Relaxed structures from a DFT study of these cases:
- dicarbonyl(methylcyclopentadienyl)(nitrosyl)molybdenum adsorbed on a full inhibitor layer of acetylacetone (enol) (bound by Hacac + NH2* → C5H7O2* + NH3; 3.4 per nm²) on amorphous Si3N4 with 4.3 NH2 and 4.3 NH per nm²
- the reaction [C5H7O2]* + Mo(MeCp)(CO)2(NO) → [C5H7O2]Mo(MeCp)(CO)(NO)* + CO (Mo(MeCp)(CO)2(NO) = dicarbonyl(methylcyclopentadienyl)(nitrosyl)molybdenum) at a full inhibitor layer of acetylacetone (enol) (bound by Hacac + NH2* → C5H7O2* + NH3; 3.4 per nm²) on amorphous Si3N4 with 4.3 NH2 and 4.3 NH per nm²
- the reaction Mo(MeCp)(CO)2(NO) → Mo(MeCp)(CO)(NO)* + CO (Mo(MeCp)(CO)2(NO) = dicarbonyl(methylcyclopentadienyl)(nitrosyl)molybdenum) at a full inhibitor layer of acetylacetone (enol) (bound by Hacac + NH2* → C5H7O2* + NH3; 3.4 per nm²) on amorphous Si3N4 with 4.3 NH2 and 4.3 NH per nm²
- the reaction N-H* + Mo(MeCp)(CO)2(NO) → N-Mo(CO)2(NO)* + MeCpH (Mo(MeCp)(CO)2(NO) = dicarbonyl(methylcyclopentadienyl)(nitrosyl)molybdenum) at a full inhibitor layer of acetylacetone (enol) (bound by Hacac + NH2* → C5H7O2* + NH3; 3.4 per nm²) on amorphous Si3N4 with 4.3 NH2 and 4.3 NH per nm²
- dicarbonyl(methylcyclopentadienyl)(nitrosyl)molybdenum adsorbed on a full inhibitor layer of acetylacetone (enol) (bound by Hacac + NH2* → C5H7O2* + NH3; 3.4 per nm²), less one molecule per cell, on amorphous Si3N4 with 4.3 NH2 and 4.3 NH per nm²
- the reaction [C5H7O2]* + Mo(MeCp)(CO)2(NO) → [C5H7O2]Mo(MeCp)(CO)(NO)* + CO (Mo(MeCp)(CO)2(NO) = dicarbonyl(methylcyclopentadienyl)(nitrosyl)molybdenum) at a full inhibitor layer of acetylacetone (enol) (bound by Hacac + NH2* → C5H7O2* + NH3; 3.4 per nm²), less one molecule per cell, on amorphous Si3N4 with 4.3 NH2 and 4.3 NH per nm²
- the reaction Mo(MeCp)(CO)2(NO) → Mo(MeCp)(CO)(NO)* + CO (Mo(MeCp)(CO)2(NO) = dicarbonyl(methylcyclopentadienyl)(nitrosyl)molybdenum) at a full inhibitor layer of acetylacetone (enol) (bound by Hacac + NH2* → C5H7O2* + NH3; 3.4 per nm²), less one molecule per cell, on amorphous Si3N4 with 4.3 NH2 and 4.3 NH per nm²
- the reaction N-H* + Mo(MeCp)(CO)2(NO) → N-Mo(CO)2(NO)* + MeCpH (Mo(MeCp)(CO)2(NO) = dicarbonyl(methylcyclopentadienyl)(nitrosyl)molybdenum) at a full inhibitor layer of acetylacetone (enol) (bound by Hacac + NH2* → C5H7O2* + NH3; 3.4 per nm²), less one molecule per cell, on amorphous Si3N4 with 4.3 NH2 and 4.3 NH per nm²

They can include metastable forms and reference structures, such as a clean host or a free molecule. Learned potentials proposed many of the starting structures, and made any amorphous part.

A slab (C23H50MoN44O9Si31), relaxed in r2SCAN+rVV10 with the first 39 atoms held:
158
Lattice="10.7284 0 0 0.5929 10.8538 0 0 0 30" pbc="T T F"
H 2.188 4.547 6
H 5.754 2.33 6.18
H 10.494 4.261 6.169
H 3.997 7.335 6.398
H 6.981 8.052 6.417
H 3.483 2.948 6.589
H 6.258 10.457 6.727
H 5.228 4.859 6.786
Si 1.007 4.577 6.898
H 1.956 8.568 7.009
H 10.335 1.802 7.178
N 3.734 6.919 7.282
Si 5.192 1.868 7.478
N 3.711 2.662 7.536
N 8.811 6.255 7.483
H 2.967 10.382 7.474
N 5.474 0.144 7.553
H 8.732 0.884 7.606
H 11.187 8.916 7.608
N 0.959 6.191 7.706
Si 7.428 7.49 7.714
N 8.138 0.096 7.828
Si 4.791 5.75 7.882
Si 2.231 7.385 7.867
N 10.335 8.554 8.019
N 1.193 3.546 8.275
Si 10.277 6.88 8.401
N 3.258 10.443 8.433
Si 10.619 2.415 8.501
N 6.178 6.616 8.522
Si 6.697 0.455 8.707
N 6.376 2.136 8.839
Si 2.889 3.427 8.774
Si 9.291 9.658 8.783
Si 8.696 4.95 8.914
N 7.897 8.588 8.904
N 9.094 3.269 8.985
N 3.942 4.813 9.137
N 2.371 7.853 9.543
Si 2.265 0.8 9.617
N 0.543 1.14 9.561
Si 3.485 9.266 9.638
Si 7.494 3.027 9.849
N 9.796 5.96 9.784
N 7.273 4.74 9.893
N 3.069 2.279 10.017
N 4.985 8.639 10.008
Si 6.642 8.923 10.036
Si 6.426 6.201 10.213
N 7.108 10.534 10.346
N 9.655 10.518 10.312
Si 3.928 5.098 10.816
N 3.439 10.574 10.804
Si 10.535 0.264 10.902
Si 1.965 7.075 11.1
N 7.034 7.592 11.09
N 5.014 6.287 11.24
N 2.312 5.34 11.305
Si 10.025 5.754 11.446
N 7.768 2.466 11.479
Si 8.436 10.327 11.508
Si 3.653 2.449 11.643
N 4.653 3.789 11.6
Si 4.715 7.957 11.62
N 0.976 9.685 11.625
N 11.106 7.054 11.724
N 10.512 4.117 11.814
N 3.043 7.995 12.126
N 4.741 1.275 12.258
N 10.497 1.361 12.269
Si 9.434 2.765 12.31
Si 1.423 4.245 12.347
Si 4.385 10.696 12.267
H 5.133 4.109 12.426
Si 10.651 8.564 12.422
N 8.968 8.848 12.356
N 8.708 6.024 12.509
Si 7.918 7.514 12.522
Si 6.462 1.719 12.572
N 2.213 2.715 12.621
N 5.285 9.275 12.612
N 7.412 0.363 12.897
Si 2.153 9.348 12.865
Si 1.266 1.362 13.244
H 8.567 5.319 13.224
N 2.949 10.827 13.31
H 5.259 9.043 13.613
H 3.678 6.387 13.664
H 7.983 10.676 13.749
N 9.025 3.212 13.914
H 3.802 4.638 13.904
O 1.245 4.968 13.861
O 6.969 7.555 13.9
N 0.882 8.743 13.862
N 6.261 2.726 14.031
H 6.94 3.489 14.04
H 5.315 3.081 14.12
H 9.732 3.742 14.428
C 3.518 5.58 14.378
H 8.729 2.457 14.53
H 1.009 8.039 14.578
O 0.706 1.534 14.791
C 2.083 5.487 14.756
H 9.364 8.203 14.978
H 9.154 6.448 15.092
O 4.42 8.312 15.117
H 3.341 1.971 15.214
H 2.457 3.487 15.237
H 4.148 5.754 15.245
C 7.352 7.593 15.19
C 8.797 7.407 15.467
H 0.563 10.099 15.735
C 2.629 2.575 15.787
O 8.76 10.316 15.759
N 7.528 0.465 15.878
C 1.374 1.811 15.945
O 10.274 4.764 16.015
C 1.649 5.841 15.996
H 7.39 4.879 16.101
C 5.046 8.053 16.146
Mo 6.543 1.914 16.207
C 6.463 7.769 16.201
C 5.005 0.751 16.373
H 8.993 7.467 16.535
C 0.388 5.451 16.59
H 2.38 6.306 16.644
O 4.133 0.049 16.702
H 3.078 2.806 16.748
C 7.122 4.132 16.835
C 0.655 9.972 16.813
H 1.672 9.608 16.988
H 4.898 4.382 17.074
C 0.906 1.455 17.154
H 6.889 7.696 17.193
H 10.646 9.258 17.17
H 9.092 3.215 17.303
C 5.807 3.857 17.331
H 3.308 8.31 17.373
C 10.645 0.43 17.522
C 8.029 3.263 17.481
C 4.345 8.003 17.48
H 4.4 6.99 17.894
H 1.405 1.903 18.007
C 10.904 5.873 18.024
H 0.397 6.935 18.16
H 4.846 8.665 18.188
C 5.91 2.797 18.289
H 9.883 5.658 18.332
C 7.283 2.431 18.361
O 9.876 0.589 18.459
H 3.847 2.311 18.676
H 0.864 5.319 18.67
C 8.402 9.278 18.685
O 7.574 10.009 18.915
H 7.705 1.654 18.979
C 4.821 2.269 19.164
H 5.012 1.231 19.437
H 4.759 2.856 20.084

A slab (C22H50MoN44O8Si31), relaxed in r2SCAN+rVV10 with the first 39 atoms held:
156
Lattice="10.7284 0 0 0.5929 10.8538 0 0 0 30" pbc="T T F"
H 2.188 4.547 6
H 5.754 2.33 6.18
H 10.494 4.261 6.169
H 3.997 7.335 6.398
H 6.981 8.052 6.417
H 3.483 2.948 6.589
H 6.258 10.457 6.727
H 5.228 4.859 6.786
Si 1.007 4.577 6.898
H 1.956 8.568 7.009
H 10.335 1.802 7.178
N 3.734 6.919 7.282
Si 5.192 1.868 7.478
N 3.711 2.662 7.536
N 8.811 6.255 7.483
H 2.967 10.382 7.474
N 5.474 0.144 7.553
H 8.732 0.884 7.606
H 11.187 8.916 7.608
N 0.959 6.191 7.706
Si 7.428 7.49 7.714
N 8.138 0.096 7.828
Si 4.791 5.75 7.882
Si 2.231 7.385 7.867
N 10.335 8.554 8.019
N 1.193 3.546 8.275
Si 10.277 6.88 8.401
N 3.258 10.443 8.433
Si 10.619 2.415 8.501
N 6.178 6.616 8.522
Si 6.697 0.455 8.707
N 6.376 2.136 8.839
Si 2.889 3.427 8.774
Si 9.291 9.658 8.783
Si 8.696 4.95 8.914
N 7.897 8.588 8.904
N 9.094 3.269 8.985
N 3.942 4.813 9.137
N 2.371 7.853 9.543
Si 2.265 0.8 9.617
N 0.543 1.14 9.561
Si 3.486 9.266 9.637
Si 7.493 3.027 9.848
N 9.795 5.963 9.784
N 7.273 4.74 9.892
N 3.073 2.276 10.013
N 4.986 8.638 10.008
Si 6.642 8.923 10.036
Si 6.426 6.201 10.213
N 7.108 10.534 10.345
N 9.656 10.516 10.312
Si 3.928 5.098 10.817
N 3.44 10.574 10.803
Si 10.535 0.262 10.903
Si 1.965 7.075 11.102
N 7.034 7.592 11.093
N 5.014 6.286 11.241
N 2.312 5.341 11.306
Si 10.024 5.755 11.447
N 7.767 2.466 11.477
Si 8.437 10.326 11.507
Si 3.655 2.448 11.639
N 4.654 3.788 11.597
Si 4.717 7.956 11.621
N 0.976 9.685 11.63
N 11.107 7.054 11.73
N 10.511 4.117 11.808
N 3.044 7.996 12.127
N 4.743 1.275 12.257
N 10.494 1.361 12.268
Si 9.433 2.767 12.307
Si 1.421 4.242 12.342
Si 4.388 10.696 12.266
H 5.143 4.102 12.42
Si 10.653 8.565 12.429
N 8.971 8.848 12.357
N 8.708 6.023 12.51
Si 7.92 7.515 12.524
Si 6.463 1.721 12.572
N 2.21 2.712 12.607
N 5.287 9.275 12.611
N 7.408 0.362 12.892
Si 2.155 9.349 12.867
Si 1.266 1.362 13.238
H 8.569 5.32 13.227
N 2.951 10.828 13.309
H 5.265 9.042 13.613
H 3.63 6.43 13.708
H 8.001 10.684 13.751
N 9.022 3.217 13.908
H 3.814 4.68 13.857
O 1.24 4.946 13.865
O 6.987 7.56 13.913
N 0.886 8.747 13.871
N 6.261 2.73 14.031
H 6.929 3.504 14.03
H 5.31 3.07 14.129
H 9.725 3.753 14.421
C 3.505 5.584 14.384
H 8.722 2.468 14.529
H 1.015 8.038 14.581
O 0.723 1.55 14.79
C 2.078 5.439 14.774
H 9.387 8.297 15.008
H 2.607 3.397 15.091
H 9.203 6.535 15.053
O 4.447 8.301 15.109
H 3.403 1.842 15.174
C 7.383 7.646 15.197
H 4.141 5.735 15.251
C 8.833 7.474 15.464
C 2.727 2.519 15.705
O 8.931 10.442 15.654
N 7.645 0.543 15.833
C 1.438 1.824 15.917
H 0.693 10.058 15.887
O 10.223 4.782 15.995
C 1.652 5.748 16.029
H 7.458 4.885 16.133
C 5.073 8.067 16.143
Mo 6.594 1.932 16.211
C 6.502 7.85 16.21
C 5.099 0.722 16.393
H 9.031 7.49 16.533
H 3.192 2.79 16.648
C 0.376 5.385 16.604
O 4.24 0.009 16.736
H 2.391 6.177 16.692
C 7.167 4.138 16.857
C 0.675 10.019 16.976
C 1.001 1.502 17.145
H 4.94 4.414 17.055
H 6.933 7.826 17.203
C 5.838 3.878 17.331
H 3.303 8.213 17.335
H 10.591 9.385 17.323
H 1.641 9.612 17.291
H 9.113 3.195 17.369
C 8.048 3.261 17.524
C 4.354 7.968 17.465
C 10.698 0.538 17.574
H 4.462 6.959 17.876
H 1.549 1.94 17.972
C 10.912 5.737 18.06
H 4.799 8.656 18.185
C 5.912 2.826 18.294
H 9.87 5.6 18.342
H 0.507 6.76 18.268
C 7.276 2.436 18.388
O 9.932 0.792 18.489
H 3.85 2.284 18.618
H 0.8 5.074 18.675
H 7.672 1.65 19.013
C 4.803 2.308 19.147
H 5.016 1.297 19.493
H 4.68 2.946 20.027

A slab (C15H43N43O6Si31), relaxed in r2SCAN+rVV10 with the first 39 atoms held:
138
Lattice="10.7284 0 0 0.5929 10.8538 0 0 0 27.5" pbc="T T F"
H 2.188 4.547 6
H 5.754 2.33 6.18
H 10.494 4.261 6.169
H 3.997 7.335 6.398
H 6.981 8.052 6.417
H 3.483 2.948 6.589
H 6.258 10.457 6.727
H 5.228 4.859 6.786
Si 1.007 4.577 6.898
H 1.956 8.568 7.009
H 10.335 1.802 7.178
N 3.734 6.919 7.282
Si 5.192 1.868 7.478
N 3.711 2.662 7.536
N 8.811 6.255 7.483
H 2.967 10.382 7.474
N 5.474 0.144 7.553
H 8.732 0.884 7.605
H 11.187 8.916 7.608
N 0.959 6.191 7.706
Si 7.428 7.49 7.714
N 8.138 0.096 7.828
Si 4.791 5.75 7.882
Si 2.231 7.385 7.867
N 10.335 8.554 8.019
N 1.193 3.546 8.275
Si 10.277 6.88 8.401
N 3.258 10.443 8.433
Si 10.619 2.415 8.501
N 6.178 6.616 8.522
Si 6.697 0.455 8.707
N 6.376 2.136 8.839
Si 2.889 3.427 8.774
Si 9.291 9.658 8.783
Si 8.696 4.95 8.914
N 7.897 8.588 8.904
N 9.094 3.269 8.985
N 3.942 4.813 9.137
N 2.371 7.853 9.543
N 0.536 1.126 9.546
Si 2.257 0.796 9.611
Si 3.486 9.263 9.633
Si 7.5 3.029 9.84
N 9.793 5.967 9.79
N 7.274 4.741 9.889
N 3.063 2.267 10.004
N 4.986 8.641 10.016
Si 6.646 8.922 10.042
Si 6.428 6.2 10.214
N 9.652 10.492 10.318
N 7.11 10.533 10.354
Si 3.938 5.092 10.826
N 3.422 10.566 10.803
Si 10.531 0.249 10.888
Si 1.965 7.07 11.106
N 7.051 7.588 11.092
N 5.016 6.291 11.239
N 2.317 5.34 11.313
N 7.797 2.467 11.451
Si 10.024 5.755 11.454
Si 8.432 10.319 11.525
Si 3.671 2.446 11.617
N 4.654 3.785 11.588
Si 4.7 7.948 11.624
N 0.974 9.682 11.641
N 11.109 7.051 11.745
N 10.518 4.122 11.808
N 3.037 7.984 12.141
N 4.751 1.264 12.228
N 10.506 1.361 12.234
Si 4.394 10.698 12.244
Si 9.439 2.764 12.29
Si 1.43 4.235 12.341
H 5.165 3.985 12.446
Si 10.658 8.562 12.442
N 8.978 8.848 12.384
Si 6.475 1.761 12.545
N 8.721 6.03 12.541
Si 7.927 7.517 12.526
N 2.227 2.708 12.597
N 5.28 9.27 12.601
N 7.367 0.353 12.889
Si 2.157 9.344 12.868
Si 1.278 1.368 13.182
H 8.528 5.317 13.234
N 2.954 10.83 13.312
H 5.267 9.04 13.596
H 7.647 0.06 13.815
N 6.23 2.88 13.818
H 3.729 5.987 13.795
N 9.059 3.133 13.918
O 1.25 4.886 13.894
O 6.99 7.578 13.929
N 0.889 8.759 13.893
H 3.854 4.254 14.12
H 7.086 3.282 14.196
H 9.692 3.775 14.392
H 8.965 2.311 14.514
H 5.575 2.608 14.536
C 3.544 5.212 14.544
H 1.035 8.023 14.573
O 0.724 1.654 14.721
C 2.098 5.158 14.876
H 9.329 6.972 14.986
O 4.38 8.179 15.046
H 9.263 8.737 15.113
C 7.364 7.789 15.19
H 4.151 5.428 15.42
H 3.196 0.993 15.532
C 8.824 7.804 15.48
O 8.984 0.593 15.571
C 1.141 1.291 15.927
O 10.05 4.946 15.952
H 2.784 2.623 16.08
C 1.653 5.373 16.149
C 5.023 8.158 16.096
C 2.575 1.56 16.233
C 6.456 8.003 16.19
C 9.623 0.374 16.598
C 0.296 5.256 16.634
H 9.005 7.73 16.55
C 0.283 0.741 16.826
H 2.413 5.625 16.879
H 6.88 8.09 17.182
H 3.235 8.492 17.226
H 2.831 1.284 17.254
C 4.295 8.326 17.414
H 8.529 10.247 17.483
H 0.692 0.507 17.801
C 9.545 10.522 17.759
H 4.427 7.438 18.038
H 4.709 9.169 17.974
H 10.108 9.632 18.049
C 10.84 5.53 18.115
H 9.78 5.516 18.36
H 0.552 6.491 18.392
H 8.928 0.329 18.631
H 0.626 4.763 18.7

A slab (C23H50MoN44O9Si31), relaxed in r2SCAN+rVV10 with the first 39 atoms held:
158
Lattice="10.7284 0 0 0.5929 10.8538 0 0 0 30" pbc="T T F"
H 2.188 4.547 6
H 5.754 2.33 6.18
H 10.494 4.261 6.169
H 3.997 7.335 6.398
H 6.981 8.052 6.417
H 3.483 2.948 6.589
H 6.258 10.457 6.727
H 5.228 4.859 6.786
Si 1.007 4.577 6.898
H 1.956 8.568 7.009
H 10.335 1.802 7.178
N 3.734 6.919 7.282
Si 5.192 1.868 7.478
N 3.711 2.662 7.536
N 8.811 6.255 7.483
H 2.967 10.382 7.474
N 5.474 0.144 7.553
H 8.732 0.884 7.606
H 11.187 8.916 7.608
N 0.959 6.191 7.706
Si 7.428 7.49 7.714
N 8.138 0.096 7.828
Si 4.791 5.75 7.882
Si 2.231 7.385 7.867
N 10.335 8.554 8.019
N 1.193 3.546 8.275
Si 10.277 6.88 8.401
N 3.258 10.443 8.433
Si 10.619 2.415 8.501
N 6.178 6.616 8.522
Si 6.697 0.455 8.707
N 6.376 2.136 8.839
Si 2.889 3.427 8.774
Si 9.291 9.658 8.783
Si 8.696 4.95 8.914
N 7.897 8.588 8.904
N 9.094 3.269 8.985
N 3.942 4.813 9.137
N 2.371 7.853 9.543
Si 2.27 0.801 9.611
N 0.555 1.163 9.571
Si 3.484 9.262 9.629
N 9.793 5.962 9.797
Si 7.497 3.025 9.864
N 7.279 4.743 9.907
N 3.074 2.273 10.004
N 4.991 8.657 9.994
Si 6.645 8.928 10.038
Si 6.416 6.2 10.217
N 7.12 10.535 10.33
N 9.667 10.579 10.285
Si 3.922 5.08 10.826
N 3.422 10.561 10.794
Si 10.542 0.295 10.899
Si 1.981 7.06 11.097
N 7.002 7.602 11.13
N 4.977 6.302 11.178
N 2.302 5.325 11.33
N 7.792 2.474 11.505
Si 10.02 5.773 11.468
Si 8.455 10.367 11.47
Si 3.674 2.441 11.62
N 4.65 3.79 11.612
Si 4.73 7.954 11.602
N 0.991 9.707 11.591
N 0.399 7.055 11.729
N 10.473 4.131 11.888
N 3.052 8 12.112
N 4.747 1.239 12.173
N 9.017 8.878 12.248
Si 4.397 10.687 12.227
N 10.494 1.371 12.304
Si 9.399 2.763 12.331
Si 1.416 4.234 12.385
Si 10.678 8.584 12.377
H 5.153 4.021 12.463
Si 7.948 7.596 12.533
Si 6.444 1.727 12.629
N 2.22 2.706 12.597
N 8.739 6.104 12.566
N 5.287 9.27 12.597
Si 2.17 9.363 12.821
N 7.43 0.354 12.89
Si 1.3 1.361 13.224
H 8.558 5.42 13.287
N 2.968 10.825 13.291
H 5.299 9.066 13.607
H 7.794 10.564 13.639
O 6.021 5.788 13.663
H 3.327 6.531 13.724
N 0.897 8.776 13.835
N 6.13 2.582 14.024
O 1.212 4.833 13.956
H 3.874 4.883 13.992
O 7.215 7.955 14.001
N 9.012 3.016 14.066
H 5.146 2.523 14.244
H 9.076 2.078 14.465
H 9.792 3.51 14.526
N 6.595 5.133 14.458
C 3.375 5.733 14.467
H 1.032 8.04 14.516
O 0.837 1.547 14.818
C 2.035 5.299 14.899
H 9.441 6.771 15.009
H 3.618 1.386 15.087
H 3.016 3.044 15.074
H 9.638 8.522 15.061
O 4.716 8.622 15.244
H 3.976 6.063 15.307
C 7.633 7.899 15.263
Mo 7.189 3.773 15.422
H 7.772 0.927 15.465
C 9.086 7.685 15.495
C 3.04 2.124 15.654
H 10.64 10.721 15.686
C 1.676 1.572 15.885
O 10.503 3.961 16.2
C 1.704 5.311 16.221
C 6.773 8.076 16.307
C 5.349 8.33 16.262
C 7.435 1.326 16.41
H 5.276 1.009 16.577
H 3.536 2.317 16.602
H 9.313 7.629 16.555
H 0.639 9.451 16.629
C 5.704 4.098 16.666
C 10.746 10.35 16.704
C 0.637 4.567 16.838
C 8.134 4.887 16.829
H 2.448 5.735 16.881
C 6.213 0.821 17.108
C 1.323 1.158 17.121
H 9.164 2.452 17.135
H 9.785 10.083 17.138
H 6.874 10.578 17.192
C 8.167 2.059 17.298
H 7.209 7.952 17.291
O 4.87 4.373 17.421
H 3.596 8.555 17.471
C 0.143 0.453 17.614
C 4.622 8.208 17.579
O 8.483 5.546 17.707
H 2.024 1.404 17.911
H 4.628 7.162 17.903
C 0.67 4.488 18.343
H 5.129 8.777 18.362
C 6.286 1.453 18.466
C 7.436 2.157 18.554
H 10.687 3.748 18.703
H 1.674 4.231 18.689
O 10.558 0.547 18.794
H 0.423 5.466 18.767
H 4.286 1.789 19.132
H 7.775 2.717 19.415
C 5.213 1.319 19.481
H 4.973 0.271 19.678
H 5.493 1.79 20.422

A slab (C17H42MoN44O9Si31), relaxed in r2SCAN+rVV10 with the first 39 atoms held:
144
Lattice="10.7284 0 0 0.5929 10.8538 0 0 0 30" pbc="T T F"
H 2.188 4.547 6
H 5.754 2.33 6.18
H 10.494 4.261 6.169
H 3.997 7.335 6.398
H 6.981 8.052 6.417
H 3.483 2.948 6.589
H 6.258 10.457 6.727
H 5.228 4.859 6.786
Si 1.007 4.577 6.898
H 1.956 8.568 7.009
H 10.335 1.802 7.178
N 3.734 6.919 7.282
Si 5.192 1.868 7.478
N 3.711 2.662 7.536
N 8.811 6.255 7.483
H 2.967 10.382 7.474
N 5.474 0.144 7.553
H 8.732 0.884 7.606
H 11.187 8.916 7.608
N 0.959 6.191 7.706
Si 7.428 7.49 7.714
N 8.138 0.096 7.828
Si 4.791 5.75 7.882
Si 2.231 7.385 7.867
N 10.335 8.554 8.019
N 1.193 3.546 8.275
Si 10.277 6.88 8.401
N 3.258 10.443 8.433
Si 10.619 2.415 8.501
N 6.178 6.616 8.522
Si 6.697 0.455 8.707
N 6.376 2.136 8.839
Si 2.889 3.427 8.774
Si 9.291 9.658 8.783
Si 8.696 4.95 8.914
N 7.897 8.588 8.904
N 9.094 3.269 8.985
N 3.942 4.813 9.137
N 2.371 7.853 9.543
Si 2.277 0.804 9.611
N 0.562 1.162 9.563
Si 3.485 9.262 9.63
N 9.788 5.969 9.799
Si 7.489 3.03 9.855
N 7.277 4.746 9.904
N 3.081 2.278 10.01
N 4.993 8.659 9.995
Si 6.645 8.928 10.041
Si 6.416 6.205 10.217
N 7.126 10.536 10.331
N 9.674 10.577 10.276
Si 3.922 5.079 10.825
N 3.43 10.565 10.793
Si 10.547 0.294 10.891
Si 1.987 7.06 11.103
N 6.998 7.606 11.14
N 4.971 6.306 11.163
N 2.305 5.323 11.338
N 7.772 2.476 11.494
Si 10.016 5.78 11.47
Si 8.468 10.35 11.461
Si 3.679 2.448 11.629
N 4.664 3.795 11.625
Si 4.733 7.955 11.607
N 0.997 9.709 11.59
N 0.406 7.052 11.739
N 10.471 4.134 11.871
N 3.055 7.999 12.121
N 4.757 1.245 12.178
N 9.03 8.867 12.229
Si 4.401 10.69 12.228
N 10.493 1.384 12.279
Si 9.395 2.77 12.305
Si 1.41 4.235 12.39
Si 10.687 8.584 12.38
H 5.106 4.074 12.493
Si 7.95 7.602 12.546
Si 6.464 1.698 12.604
N 2.231 2.713 12.607
N 8.729 6.102 12.568
N 5.289 9.275 12.597
Si 2.174 9.369 12.824
N 7.45 0.339 12.873
Si 1.296 1.371 13.215
H 8.597 5.444 13.324
N 2.966 10.836 13.286
H 5.314 9.069 13.608
O 5.907 5.952 13.653
H 7.902 10.6 13.68
H 3.28 6.437 13.787
N 0.897 8.796 13.843
N 8.946 3.042 14.013
O 1.169 4.807 13.96
O 7.263 8.005 14.018
N 6.18 2.478 14.086
H 3.864 4.804 14.095
H 5.208 2.331 14.33
H 8.898 2.094 14.396
N 6.495 5.289 14.444
H 9.736 3.463 14.529
C 3.331 5.65 14.541
H 1.032 8.074 14.538
O 0.768 1.59 14.769
C 1.993 5.184 14.945
H 9.453 6.799 15.059
H 9.684 8.547 15.119
O 4.729 8.623 15.222
H 9.612 0.25 15.275
Mo 7.114 3.859 15.253
C 7.66 7.955 15.288
H 3.405 0.854 15.373
H 3.123 2.603 15.423
H 3.906 6.008 15.39
C 9.108 7.719 15.541
C 1.431 1.416 15.938
C 2.904 1.655 15.924
H 8.291 1.131 16.128
C 9.136 0.442 16.235
O 10.366 3.9 16.159
C 1.655 5.109 16.26
C 6.789 8.154 16.318
C 5.362 8.387 16.254
C 5.652 4.002 16.563
H 9.317 7.651 16.605
H 9.294 10.368 16.614
C 8.092 4.858 16.747
C 0.528 4.419 16.836
H 3.299 1.697 16.936
H 2.403 5.477 16.95
C 0.77 1.123 17.079
C 10.067 0.957 17.312
H 7.215 8.06 17.308
O 4.828 4.138 17.361
H 3.585 8.579 17.43
C 4.629 8.305 17.571
O 8.424 5.462 17.666
H 1.355 1.139 17.991
H 4.695 7.288 17.969
C 0.507 4.313 18.337
H 5.09 8.96 18.313
O 9.61 1.173 18.426
H 10.494 3.585 18.658
H 1.494 4.036 18.713
H 10.994 5.291 18.763

A slab (C15H43N43O6Si31), relaxed in r2SCAN+rVV10 with the first 39 atoms held:
138
Lattice="10.7284 0 0 0.5929 10.8538 0 0 0 27.5" pbc="T T F"
H 2.188 4.547 6
H 5.754 2.33 6.18
H 10.494 4.261 6.169
H 3.997 7.335 6.398
H 6.981 8.052 6.417
H 3.483 2.948 6.589
H 6.258 10.457 6.727
H 5.228 4.859 6.786
Si 1.007 4.577 6.898
H 1.956 8.568 7.009
H 10.335 1.802 7.178
N 3.734 6.919 7.282
Si 5.192 1.868 7.478
N 3.711 2.662 7.536
N 8.811 6.255 7.483
H 2.967 10.382 7.474
N 5.474 0.144 7.553
H 8.732 0.884 7.605
H 11.187 8.916 7.608
N 0.959 6.191 7.706
Si 7.428 7.49 7.714
N 8.138 0.096 7.828
Si 4.791 5.75 7.882
Si 2.231 7.385 7.867
N 10.335 8.554 8.019
N 1.193 3.546 8.275
Si 10.277 6.88 8.401
N 3.258 10.443 8.433
Si 10.619 2.415 8.501
N 6.178 6.616 8.522
Si 6.697 0.455 8.707
N 6.376 2.136 8.839
Si 2.889 3.427 8.774
Si 9.291 9.658 8.783
Si 8.696 4.95 8.914
N 7.897 8.588 8.904
N 9.094 3.269 8.985
N 3.942 4.813 9.137
N 2.371 7.853 9.543
N 0.548 1.138 9.549
Si 2.267 0.796 9.614
Si 3.491 9.26 9.631
Si 7.499 3.025 9.843
N 9.781 5.976 9.792
N 7.274 4.739 9.893
N 3.068 2.27 10.008
N 4.986 8.625 10.004
Si 6.643 8.922 10.039
Si 6.425 6.196 10.216
N 7.106 10.533 10.337
N 9.652 10.54 10.3
Si 3.935 5.089 10.829
N 3.432 10.561 10.803
Si 10.535 0.266 10.881
Si 1.969 7.076 11.105
N 7.04 7.587 11.1
N 2.315 5.346 11.313
N 5.016 6.285 11.25
N 7.792 2.453 11.457
Si 10.019 5.765 11.45
Si 8.436 10.358 11.5
Si 3.662 2.449 11.629
N 4.645 3.789 11.607
Si 4.719 7.949 11.626
N 0.979 9.684 11.597
N 0.386 7.056 11.743
N 10.502 4.122 11.797
N 3.047 7.998 12.139
N 4.739 1.267 12.239
N 10.498 1.362 12.246
Si 9.428 2.768 12.292
Si 1.418 4.24 12.332
N 8.982 8.874 12.316
Si 4.382 10.707 12.258
Si 10.651 8.579 12.411
H 5.129 3.983 12.482
N 8.708 6.031 12.543
Si 7.955 7.537 12.514
Si 6.463 1.754 12.553
N 2.215 2.719 12.6
N 5.265 9.282 12.594
Si 2.145 9.365 12.84
N 7.394 0.373 12.897
Si 1.267 1.38 13.198
N 2.939 10.841 13.305
H 8.927 5.639 13.456
H 5.798 9.29 13.458
H 7.784 10.649 13.707
N 6.213 2.863 13.836
H 3.6 6.178 13.769
N 9.066 3.102 13.939
O 1.184 4.913 13.855
N 0.87 8.799 13.861
O 7.165 7.821 13.952
H 6.291 5.331 14.12
H 7.091 3.229 14.201
H 9.652 3.803 14.383
H 3.781 4.528 14.371
H 9.042 2.279 14.527
H 5.618 2.508 14.574
C 3.382 5.517 14.613
H 0.965 8.108 14.595
O 0.737 1.623 14.753
C 1.912 5.456 14.816
H 9.601 0.034 14.882
C 6.588 7.241 14.999
C 6.639 5.765 15.059
H 3.407 1.739 15.247
H 7.676 5.447 15.206
O 6.341 10.207 15.161
O 9.771 5.603 15.391
H 3.878 5.909 15.497
C 1.417 1.354 15.89
H 2.56 3.141 15.918
H 6.04 5.377 15.88
C 1.319 5.934 15.947
C 9.893 10.844 15.928
C 2.718 2.066 16.034
C 6.003 7.996 15.971
C 5.929 9.44 16.038
H 9.123 10.085 16.059
H 8.889 0.968 16.203
C 10.624 5.942 16.219
H 1.973 6.336 16.711
C 0.941 0.511 16.829
H 5.575 7.449 16.801
C 11.06 10.531 16.824
H 3.171 1.872 17.004
H 4.179 10.072 17.049
C 5.253 10.009 17.259
H 5.03 0.161 17.446
C 10.207 6.424 17.579
H 10.366 7.506 17.642
O 11.001 9.593 17.614
H 1.566 0.355 17.701
H 9.153 6.205 17.742
H 5.383 9.384 18.142
H 10.815 5.967 18.362
